Relaxed crystal structures

Cu8SiS6 (Pmn21), relaxed in r2SCANh:
{"group": "Pmn2_1", "cell": {"a": 6.983, "b": 6.88, "c": 9.679}, "sites": [["Cu", "2a", 0, 0.1033, 0], ["Cu", "2a", 0, 0.2361, 0.4519], ["Cu", "4b", 0.2099, 0.024, 0.2284], ["Cu", "4b", 0.2064, 0.6122, 0.8244], ["Cu", "4b", 0.2056, 0.6493, 0.1251], ["Si", "2a", 0, 0.7501, 0.4796], ["S", "2a", 0, 0.2778, 0.2191], ["S", "2a", 0, 0.5054, 0.6139], ["S", "2a", 0, 0.7691, 0.9718], ["S", "2a", 0, 0.9939, 0.6101], ["S", "4b", 0.2473, 0.2551, 0.8611]]}

SiS (Cmcm), relaxed in r2SCAN:
{"group": "Cmcm", "cell": {"a": 3.319, "b": 14.193, "c": 3.956}, "sites": [["Si", "4c", 0, 0.0462, 0.25], ["S", "4c", 0, 0.643, 0.25]]}
